Relaxed structures: Pm-3m RuAl(110) on Fm-3m Ag(110)

1 cell of RuAl(110) on 1 of Ag(110), with [001] along [1-10]; the film is strained by −3.1% and −3.1% in the plane and +2.3% along its normal. The learned potential PET-MAD placed the film on the substrate, for up to three pairs of terminations. DFT then relaxed up to 6 Å on each side of the interface, with the rest of the substrate held and the rest of the film rigid, and the same atoms of each slab alone.

The interface (8 Ag, 6 Al and 6 Ru atoms), relaxed in r2SCAN+rVV10:
20
Lattice="2.8869 0 0 0 4.0827 0 0 0 35.84" pbc="T T F"
Ag 1.444 2.042 6.573
Ag 0.003 0.001 7.896
Ag 1.448 2.042 9.396
Ag 0.001 0.001 10.819
Ag 1.441 2.043 12.263
Ag 2.881 0.002 13.679
Ag 1.432 2.044 15.195
Ag 2.874 0.003 16.485
Ru 2.873 2.045 18.552
Al 1.43 0.004 18.731
Al 1.429 2.045 20.73
Ru 2.873 0.004 20.791
Al 1.429 0.004 22.927
Ru 2.873 2.045 22.894
Ru 2.873 0.004 25.068
Al 1.429 2.046 25.053
Al 1.43 0.002 27.21
Ru 2.873 2.043 27.188
Ru 2.875 0.002 29.342
Al 1.431 2.044 29.314

The strained slab of Pm-3m RuAl(110) alone (6 Al and 6 Ru atoms), relaxed in r2SCAN+rVV10:
12
Lattice="2.8869 0 0 0 4.0827 0 0 0 24" pbc="T T F"
Al 1.425 0.005 6.611
Ru 2.868 2.046 6.656
Ru 2.868 0.005 8.774
Al 1.424 2.046 8.8
Al 1.424 0.005 10.917
Ru 2.868 2.047 10.929
Ru 2.868 0.007 13.08
Al 1.424 2.048 13.064
Al 1.425 0.005 15.221
Ru 2.867 2.046 15.2
Al 1.426 2.046 17.325
Ru 2.87 0.004 17.354
